Relaxed point defects in Li2MgSnSe4 (Pc)

Each is one defect in a periodic cell, named by the atoms that it adds and removes. Nearby atoms may have rearranged, and its site needn't be the most stable one. Unless it was free, the lattice is the bulk crystal's, which may come from another functional.

Sn in place of one Se atom (Li12Mg6Se23Sn7, charge -1, atomic moments summing to 0.5 μB), loosely relaxed in r2SCAN+rVV10:
48
Lattice="-6.7662 7.1722 0.001 -6.7952 0 -8.4007 -6.7371 -7.1722 8.4027" pbc="T T T"
Mg -10.481 2.423 -6.665
Li -13.666 4.937 -6.213
Li -10.077 5.914 -4.422
Se -5.803 -1.205 -4.191
Sn -13.664 1.272 -4.177
Li -10.383 -1.069 -4.054
Sn -6.739 1.172 -4.099
Sn -9.49 1.703 -4.058
Se -9.149 4.036 -3.002
Mg -6.719 4.578 -2.295
Mg -13.592 -2.336 -2.094
Se -9.386 -2.212 -2.073
Mg -6.784 -2.226 -2.074
Se -5.673 2.287 -2.045
Se -12.918 2.435 -2.048
Li -16.935 2.522 -2.049
Li -10.52 2.67 -1.464
Sn -17.048 -1.198 -0.169
Sn -3.216 -1.476 -0.068
Se -16.13 1.177 -0.062
Se -6.061 5.853 -0.124
Li -6.743 1.069 -0.04
Li -13.499 -6.027 0.062
Se -12.741 -1.262 0.066
Se -5.89 -1.266 0.065
Sn -10.201 -1.153 0.069
Li -13.586 1.115 0.069
Se -2.469 1.067 0.058
Se -9.326 1.232 0.142
Se -16.154 -2.417 1.838
Mg -10.106 -4.849 2.108
Li -13.584 -2.483 2.133
Se -9.288 -2.402 2.074
Li -6.76 -2.344 2.08
Se -12.712 2.403 2.124
Se -6.211 2.461 2.083
Se -12.625 -4.834 2.161
Mg -10.115 2.521 2.265
Se -2.607 -2.24 2.437
Se -12.613 -1.175 4.113
Li -10.093 -1.147 4.119
Se -9.246 -6.019 4.228
Se -6.043 -1.115 4.192
Sn -13.485 1.191 4.207
Se -9.395 1.241 4.335
Se -9.352 -2.398 6.188
Se -5.924 -4.761 6.292
Li -9.907 -4.899 6.393

Sn in place of one Li atom (Li11Mg6Se24Sn7, charge +3), loosely relaxed in r2SCAN+rVV10:
48
Lattice="-6.7662 7.1722 0.001 -6.7952 0 -8.4007 -6.7371 -7.1722 8.4027" pbc="T T T"
Mg -10.22 2.449 -6.432
Li -13.561 4.826 -6.275
Li -10.157 6.084 -4.378
Sn -13.586 1.108 -4.341
Li -10.189 -1.218 -4.184
Se -5.935 -1.181 -4.217
Se -9.313 1.247 -4.195
Sn -6.611 1.236 -4.185
Mg -13.686 -2.406 -2.146
Se -9.341 -2.422 -2.129
Mg -6.79 -2.26 -2.097
Li -17 2.347 -2.061
Se -12.727 2.354 -2.113
Sn -10.157 2.392 -2.082
Se -9.351 4.823 -2.084
Mg -6.596 4.851 -2.128
Se -6.02 2.364 -2.03
Sn -10.289 -1.382 -0.053
Li -13.475 -6.052 0.005
Se -12.78 -1.297 -0.023
Sn -16.95 -1.171 -0.025
Se -9.357 1.148 0.01
Li -6.7 1.092 0.024
Se -2.519 1.124 -0.022
Se -16.072 1.201 -0.039
Se -5.993 -1.316 0.102
Sn -3.484 -1.18 0.143
Li -13.564 1.062 0.149
Se -5.952 5.914 0.058
Se -16.06 -2.365 2.034
Se -12.726 -4.765 2.114
Mg -10.118 -4.796 2.083
Li -13.548 -2.366 2.12
Se -9.362 -2.302 2.08
Se -12.804 2.388 2.139
Se -5.979 2.412 2.081
Se -9.291 4.787 2.117
Li -6.841 -2.419 2.184
Mg -10.276 2.44 2.194
Se -12.735 -1.147 4.138
Se -5.898 -1.213 4.193
Li -10.199 -1.085 4.197
Sn -13.606 1.219 4.249
Se -9.283 1.289 4.239
Se -9.373 -5.887 4.267
Se -5.954 -4.782 6.3
Se -9.446 -2.378 6.268
Li -10.177 -4.791 6.367

Sn in place of one Li atom (Li11Mg6Se24Sn7, charge +1), relaxed in r2SCAN+rVV10:
48
Lattice="-6.7662 7.1722 0.001 -6.7952 0 -8.4007 -6.7371 -7.1722 8.4027" pbc="T T T"
Mg -10.118 2.344 -6.263
Li -13.669 4.786 -6.116
Sn -13.571 1.243 -4.266
Li -10.18 -1.137 -4.185
Li -10.186 6.044 -4.202
Se -5.955 -1.164 -4.148
Se -9.373 1.26 -4.089
Sn -6.853 1.176 -3.913
Mg -13.591 -2.237 -2.212
Li -16.827 2.401 -2.19
Mg -6.878 4.783 -2.187
Se -9.355 -2.367 -2.09
Mg -6.785 -2.392 -2.058
Se -12.826 2.319 -2.091
Se -9.43 4.752 -2.109
Li -10.299 2.352 -2.034
Se -5.942 2.423 -1.917
Li -13.736 0.992 -0.121
Se -9.325 1.152 -0.054
Sn -13.125 -5.898 -0.037
Se -12.745 -1.371 0.02
Sn -16.956 -1.314 0.023
Sn -3.416 -1.274 0.011
Sn -10.199 -1.214 -0.013
Se -5.938 -1.198 0.034
Se -2.448 1.118 0.017
Se -16.375 1.156 -0.014
Li -6.795 1.163 0.127
Se -5.99 5.656 0.079
Se -12.824 2.312 1.836
Mg -10.243 2.326 2.009
Se -16.067 -2.381 2.115
Se -9.312 -2.362 2.068
Li -6.758 -2.412 2.079
Se -5.892 2.461 2.109
Se -9.382 4.751 2.11
Mg -10.157 -4.762 2.179
Li -13.55 -2.282 2.186
Se -12.73 -4.663 2.51
Sn -13.574 1.217 3.979
Se -5.926 -1.129 4.102
Se -9.31 1.277 4.14
Se -12.656 -1.124 4.214
Li -10.097 -1.105 4.162
Se -9.316 -5.927 4.256
Se -5.781 -4.558 5.808
Se -9.36 -2.395 6.296
Li -10.123 -4.813 6.364

Sn in place of one Li atom (Li11Mg6Se24Sn7, charge +2, atomic moments summing to 0.7 μB), loosely relaxed in r2SCAN+rVV10:
48
Lattice="-6.7662 7.1722 0.001 -6.7952 0 -8.4007 -6.7371 -7.1722 8.4027" pbc="T T T"
Mg -10.173 2.384 -6.254
Li -13.657 4.742 -6.163
Se -5.965 -1.185 -4.196
Li -10.191 -1.121 -4.201
Sn -13.584 1.223 -4.242
Li -10.201 6.043 -4.194
Se -9.373 1.276 -4.121
Sn -6.867 1.142 -3.991
Mg -13.571 -2.235 -2.158
Mg -6.874 4.759 -2.188
Se -9.392 -2.356 -2.108
Mg -6.822 -2.39 -2.092
Se -12.802 2.347 -2.111
Li -16.799 2.407 -2.15
Se -9.417 4.745 -2.124
Li -10.289 2.344 -2.043
Se -5.912 2.399 -2.023
Li -13.635 1.084 -0.056
Se -9.324 1.164 -0.059
Sn -13.344 -5.964 0.004
Se -12.745 -1.301 0.039
Sn -3.438 -1.342 0.003
Sn -16.888 -1.24 0.011
Sn -10.199 -1.201 -0.015
Se -5.948 -1.222 0.016
Se -2.517 1.124 0.002
Se -16.252 1.189 -0.022
Li -6.795 1.152 0.058
Se -5.969 5.772 0.05
Mg -10.199 2.321 2.028
Se -12.788 2.37 2.008
Mg -10.073 -4.765 2.141
Se -16.084 -2.365 2.113
Li -6.786 -2.365 2.097
Se -9.323 -2.344 2.074
Se -5.928 2.407 2.088
Se -9.364 4.764 2.11
Li -13.565 -2.276 2.153
Se -12.708 -4.711 2.357
Se -5.929 -1.152 4.126
Sn -13.578 1.154 4.052
Se -12.645 -1.174 4.211
Li -10.081 -1.099 4.17
Se -9.321 1.281 4.173
Se -9.322 -5.935 4.262
Se -5.846 -4.7 6.06
Li -10.11 -4.781 6.323
Se -9.345 -2.385 6.304

Mg in place of one Li atom (Li23Mg13Se48Sn12, charge +1), relaxed in r2SCAN+rVV10:
96
Lattice="-6.7952 7.1722 -8.4007 -6.7952 -7.1722 -8.4007 -13.5033 7.1722 8.4037" pbc="T T T"
Se -12.748 -1.177 -12.626
Se -16.135 1.236 -12.609
Sn -13.544 1.214 -12.6
Se -9.408 -2.398 -10.498
Mg -16.962 2.37 -10.476
Se -12.785 2.382 -10.495
Li -10.222 2.365 -10.467
Se -16.156 4.817 -10.496
Mg -13.538 4.836 -10.53
Se -9.415 4.774 -10.503
Mg -20.383 4.856 -10.523
Se -12.749 -1.285 -8.363
Sn -10.211 -1.224 -8.405
Se -16.111 1.146 -8.383
Li -13.529 1.11 -8.381
Li -6.795 1.119 -8.402
Se -9.356 1.154 -8.422
Sn -23.756 5.946 -8.392
Se -19.534 5.89 -8.355
Se -12.751 5.892 -8.361
Sn -10.212 5.942 -8.403
Sn -17.01 5.97 -8.346
Mg -10.204 -4.799 -6.367
Se -6.01 -4.782 -6.302
Li -13.579 -2.362 -6.262
Se -9.361 -2.388 -6.314
Li -6.82 -2.368 -6.272
Mg -10.194 2.346 -6.321
Se -19.547 2.39 -6.287
Mg -16.992 2.376 -6.266
Se -12.773 2.386 -6.288
Se -6.006 2.387 -6.3
Se -22.896 4.782 -6.313
Se -16.11 4.788 -6.303
Li -13.567 4.794 -6.263
Se -9.359 4.777 -6.321
Li -6.818 4.79 -6.281
Li -20.36 4.795 -6.246
Se -12.715 -1.158 -4.216
Se -5.952 -1.155 -4.233
Li -16.937 -1.13 -4.185
Li -10.166 -1.108 -4.235
Sn -13.579 1.222 -4.192
Sn -6.816 1.225 -4.203
Se -16.115 1.262 -4.161
Se -9.352 1.276 -4.163
Li -23.684 6.04 -4.202
Se -19.486 6.019 -4.217
Li -16.934 6.048 -4.187
Se -12.713 5.995 -4.201
Li -10.166 6 -4.218
Se -22.899 8.445 -4.168
Sn -20.36 8.392 -4.19
Sn -13.592 8.357 -4.239
Se -16.115 8.453 -4.153
Se -19.493 2.386 -2.111
Li -16.954 2.368 -2.063
Se -12.722 2.377 -2.1
Li -10.184 2.368 -2.07
Se -5.961 2.378 -2.111
Li -3.418 2.366 -2.069
Mg -20.333 4.814 -2.121
Se -16.152 4.779 -2.093
Mg -13.59 4.793 -2.105
Se -9.368 4.783 -2.101
Mg -6.781 4.804 -2.109
Li -16.968 9.542 -2.051
Se -19.503 9.554 -2.109
Se -12.747 9.553 -2.102
Se -16.143 11.944 -2.089
Mg -20.336 11.985 -2.122
Li -20.29 1.118 -0.009
Se -16.09 1.148 -0.024
Li -13.539 1.126 0.009
Li -6.751 1.118 -0.005
Se -2.55 1.147 -0.023
Se -9.314 1.155 -0.018
Se -19.495 5.892 0.033
Sn -16.962 5.947 0.006
Se -12.735 5.899 0.036
Sn -10.212 5.895 0.001
Se -16.092 8.324 -0.02
Li -13.551 8.29 0.039
Se -19.494 13.065 0.031
Mg -16.922 2.355 2.073
Se -12.745 2.383 2.109
Mg -10.178 2.358 2.089
Se -5.981 2.398 2.105
Se -16.1 4.786 2.087
Li -13.561 4.792 2.145
Se -9.327 4.795 2.093
Mg -16.932 9.523 2.082
Li -16.895 6.046 4.196
Se -12.693 6.015 4.182
Se -16.095 8.444 4.235
Sn -13.563 8.391 4.215

One interstitial Li atom (Li25Mg12Se48Sn12, charge +1), relaxed in r2SCAN+rVV10:
97
Lattice="-6.7952 7.1722 -8.4007 -6.7952 -7.1722 -8.4007 -13.5033 7.1722 8.4037" pbc="T T T"
Se -12.751 -1.155 -12.618
Li -10.199 -1.142 -12.589
Sn -13.613 1.222 -12.589
Se -16.144 1.287 -12.576
Mg -13.561 4.809 -10.554
Se -9.398 -2.395 -10.496
Li -16.968 2.365 -10.474
Se -12.74 2.378 -10.512
Li -10.2 2.365 -10.461
Mg -20.323 4.781 -10.521
Se -16.138 4.765 -10.503
Se -9.383 4.77 -10.504
Li -6.792 -6.046 -8.399
Se -12.758 -1.266 -8.376
Sn -10.22 -1.226 -8.4
Se -16.12 1.142 -8.421
Li -13.547 1.135 -8.384
Se -9.332 1.142 -8.428
Sn -23.719 5.907 -8.382
Sn -16.931 5.911 -8.392
Se -12.743 5.902 -8.404
Sn -10.21 5.949 -8.419
Se -19.465 5.759 -8.34
Mg -10.185 -4.816 -6.339
Se -6.021 -4.775 -6.295
Se -9.359 -2.383 -6.317
Li -6.825 -2.367 -6.261
Li -13.58 -2.321 -6.256
Mg -16.948 2.346 -6.317
Mg -10.159 2.345 -6.327
Se -19.523 2.361 -6.285
Se -12.742 2.386 -6.253
Se -5.996 2.384 -6.306
Se -22.86 4.785 -6.285
Se -16.088 4.761 -6.297
Li -13.562 4.782 -6.329
Se -9.34 4.779 -6.345
Li -6.803 4.79 -6.255
Li -20.319 4.764 -6.212
Se -12.641 6.078 -4.373
Sn -13.571 8.433 -4.254
Se -5.914 -1.155 -4.244
Li -16.857 -1.125 -4.181
Se -12.699 -1.13 -4.185
Li -10.137 -1.124 -4.198
Sn -20.33 1.242 -4.167
Sn -13.584 1.236 -4.164
Sn -6.802 1.217 -4.201
Se -16.115 1.279 -4.153
Se -9.337 1.275 -4.166
Se -19.435 6.039 -4.21
Li -16.858 5.988 -4.15
Li -10.09 6.055 -4.238
Se -22.889 8.425 -4.16
Sn -20.357 8.396 -4.217
Se -16.108 8.418 -4.179
Mg -13.387 4.94 -2.283
Li -16.978 2.33 -2.065
Se -19.495 2.427 -2.087
Li -10.199 2.357 -2.058
Se -5.952 2.386 -2.12
Li -3.41 2.36 -2.084
Mg -20.339 4.846 -2.122
Se -9.389 4.77 -2.104
Mg -6.798 4.809 -2.124
Li -16.93 9.536 -2.084
Se -12.719 9.519 -2.131
Se -19.47 9.56 -2.149
Se -16.106 11.94 -2.084
Mg -20.326 11.986 -2.07
Se -12.772 2.426 -2.036
Se -15.993 4.722 -1.995
Li -13.441 0.912 -0.005
Se -16.058 1.146 0.002
Se -9.32 1.134 -0.024
Li -6.756 1.129 -0.014
Se -2.547 1.152 -0.036
Se -12.724 5.842 0.02
Se -19.461 5.896 0.044
Sn -10.155 5.926 0.006
Sn -16.94 6.001 0.004
Li -20.279 8.303 -0.016
Li -13.501 8.275 0.003
Se -16.058 8.357 -0.012
Li -14.564 3.497 0.062
Se -19.452 13.079 0.068
Se -12.767 2.387 2.041
Se -15.983 4.711 2.005
Mg -16.988 2.304 2.109
Mg -10.162 2.325 2.065
Se -5.977 2.449 2.066
Se -9.34 4.762 2.102
Mg -16.929 9.533 2.108
Li -13.368 4.891 2.285
Li -16.845 5.992 4.161
Se -16.068 8.405 4.23
Se -12.606 6.062 4.301

Sn in place of one Mg atom (Li24Mg11Se48Sn13, charge +2), relaxed in r2SCAN+rVV10:
96
Lattice="-6.7952 7.1722 -8.4007 -6.7952 -7.1722 -8.4007 -13.5033 7.1722 8.4037" pbc="T T T"
Se -12.755 -1.19 -12.617
Li -10.23 -1.194 -12.598
Se -16.146 1.291 -12.595
Sn -13.641 1.154 -12.486
Se -9.417 -2.387 -10.512
Li -16.991 2.362 -10.459
Se -12.753 2.402 -10.501
Se -22.916 4.83 -10.488
Mg -20.311 4.811 -10.534
Se -16.192 4.766 -10.503
Mg -13.63 4.84 -10.513
Se -9.399 4.773 -10.478
Li -10.237 2.406 -10.42
Se -12.759 -1.283 -8.371
Sn -10.23 -1.24 -8.399
Se -16.115 1.145 -8.426
Li -13.564 1.113 -8.374
Se -9.351 1.133 -8.446
Li -6.813 1.11 -8.375
Sn -23.789 5.841 -8.365
Se -19.52 5.885 -8.37
Sn -16.979 5.938 -8.403
Se -12.759 5.89 -8.365
Sn -10.23 5.944 -8.38
Mg -10.248 -4.818 -6.35
Se -5.997 -4.817 -6.288
Li -13.595 -2.374 -6.271
Se -9.343 -2.417 -6.333
Mg -16.946 2.339 -6.321
Mg -10.2 2.342 -6.335
Se -19.53 2.378 -6.3
Se -12.773 2.39 -6.298
Se -6.009 2.378 -6.299
Se -22.873 4.768 -6.284
Li -20.318 4.776 -6.291
Se -16.129 4.774 -6.32
Li -13.591 4.79 -6.27
Se -9.369 4.774 -6.309
Li -6.852 4.763 -6.255
Li -6.824 -2.325 -6.242
Se -12.711 -1.168 -4.239
Se -5.954 -1.165 -4.211
Li -16.927 -1.116 -4.23
Li -10.156 -1.143 -4.211
Sn -13.573 1.208 -4.212
Sn -6.831 1.216 -4.198
Se -16.112 1.266 -4.155
Se -9.36 1.257 -4.184
Se -19.485 5.988 -4.22
Li -16.901 6.044 -4.237
Se -12.716 6.019 -4.246
Li -10.165 6.04 -4.205
Se -22.861 8.423 -4.161
Sn -20.205 8.392 -4.208
Sn -13.595 8.387 -4.203
Se -16.136 8.453 -4.158
Li -3.432 -1.124 -4.105
Se -19.493 2.383 -2.122
Li -16.981 2.398 -2.118
Se -12.744 2.372 -2.116
Li -10.195 2.362 -2.082
Se -5.948 2.36 -2.119
Li -3.411 2.357 -2.07
Mg -20.363 4.793 -2.121
Se -16.114 4.76 -2.119
Mg -13.511 4.818 -2.144
Se -9.385 4.774 -2.106
Mg -6.816 4.768 -2.094
Se -12.737 9.544 -2.12
Se -19.501 9.555 -2.09
Mg -20.341 12.001 -2.118
Li -16.92 9.555 -2.046
Li -20.318 1.102 -0.082
Sn -16.994 5.974 -0.112
Se -16.083 1.146 -0.007
Li -13.433 1.11 -0.015
Se -9.328 1.145 -0.042
Li -6.774 1.113 -0.008
Se -2.547 1.148 -0.014
Se -19.501 5.873 0.033
Se -12.719 5.878 0.027
Sn -10.178 5.94 -0.003
Se -16.056 8.299 0.026
Li -13.478 8.278 -0.01
Se -19.508 13.065 0.063
Mg -10.117 2.348 2.06
Sn -16.925 2.354 2.097
Se -12.733 2.394 2.086
Se -6.012 2.388 2.095
Se -16.094 4.784 2.082
Li -13.467 4.802 2.139
Se -9.337 4.785 2.089
Mg -16.953 9.499 2.121
Se -12.686 6.005 4.192
Se -16.079 8.407 4.24
Sn -13.545 8.384 4.187

Li in place of one Mg atom (Li25Mg11Se48Sn12, charge -1), relaxed in r2SCAN+rVV10:
96
Lattice="-6.7952 7.1722 -8.4007 -6.7952 -7.1722 -8.4007 -13.5033 7.1722 8.4037" pbc="T T T"
Se -12.759 -1.14 -12.615
Se -16.162 1.273 -12.554
Sn -13.61 1.253 -12.645
Se -9.41 -2.377 -10.51
Li -16.985 2.379 -10.467
Se -12.774 2.379 -10.512
Li -10.22 2.364 -10.5
Mg -20.391 4.824 -10.514
Se -16.171 4.792 -10.496
Mg -13.586 4.806 -10.525
Se -9.411 4.786 -10.504
Li -6.779 -6.036 -8.373
Se -12.755 -1.271 -8.367
Sn -10.216 -1.211 -8.412
Li -13.564 1.129 -8.405
Se -16.126 1.162 -8.416
Se -9.359 1.171 -8.424
Se -19.526 5.908 -8.368
Se -12.753 5.903 -8.37
Sn -23.736 6.005 -8.405
Sn -16.993 5.958 -8.399
Sn -10.213 5.958 -8.411
Mg -10.173 -4.815 -6.307
Se -5.998 -4.76 -6.299
Li -13.582 -2.367 -6.264
Se -9.369 -2.37 -6.32
Li -6.812 -2.38 -6.282
Se -19.548 2.395 -6.294
Mg -16.975 2.363 -6.317
Se -12.781 2.39 -6.291
Mg -10.2 2.363 -6.325
Se -6.014 2.397 -6.297
Se -22.909 4.792 -6.32
Li -20.367 4.812 -6.258
Se -16.129 4.795 -6.315
Li -13.583 4.807 -6.266
Se -9.366 4.794 -6.318
Li -6.812 4.818 -6.268
Se -5.961 -1.151 -4.225
Li -16.935 -1.125 -4.19
Se -12.727 -1.148 -4.212
Li -10.166 -1.117 -4.205
Sn -13.597 1.23 -4.187
Sn -6.817 1.227 -4.203
Se -16.132 1.282 -4.167
Se -9.358 1.284 -4.17
Se -19.492 6.035 -4.222
Se -12.726 6.018 -4.209
Li -23.691 6.101 -4.218
Li -16.941 6.054 -4.196
Li -10.165 6.052 -4.202
Sn -20.42 8.403 -4.197
Se -16.115 8.45 -4.173
Sn -13.584 8.401 -4.195
Se -22.918 8.495 -4.209
Se -19.506 2.39 -2.113
Se -12.729 2.391 -2.107
Li -10.187 2.376 -2.065
Se -5.972 2.395 -2.111
Li -3.422 2.382 -2.072
Mg -20.326 4.835 -2.124
Se -16.158 4.799 -2.095
Mg -13.597 4.817 -2.11
Se -9.378 4.787 -2.091
Mg -6.797 4.835 -2.13
Li -16.961 9.545 -2.071
Se -19.495 9.563 -2.125
Se -12.734 9.567 -2.107
Se -16.154 11.946 -2.097
Mg -20.327 11.985 -2.118
Li -16.949 2.372 -2.038
Li -13.57 1.138 0.015
Li -6.763 1.131 0.003
Se -16.103 1.184 0.005
Se -9.322 1.162 -0.015
Se -2.56 1.165 -0.022
Se -19.491 5.912 0.026
Se -12.732 5.904 0.037
Sn -10.199 5.955 0.004
Li -20.295 8.307 -0.014
Se -16.106 8.334 -0.032
Li -13.554 8.303 0.004
Se -19.489 13.07 0.025
Sn -16.939 5.933 0.055
Li -16.958 2.348 2.065
Se -12.734 2.39 2.113
Mg -10.183 2.362 2.087
Se -5.967 2.394 2.109
Se -16.116 4.742 2.09
Li -13.594 4.79 2.134
Se -9.331 4.795 2.087
Mg -16.93 9.539 2.062
Li -16.891 6.032 4.16
Se -12.699 6.022 4.174
Sn -13.568 8.398 4.208
Se -16.106 8.451 4.228
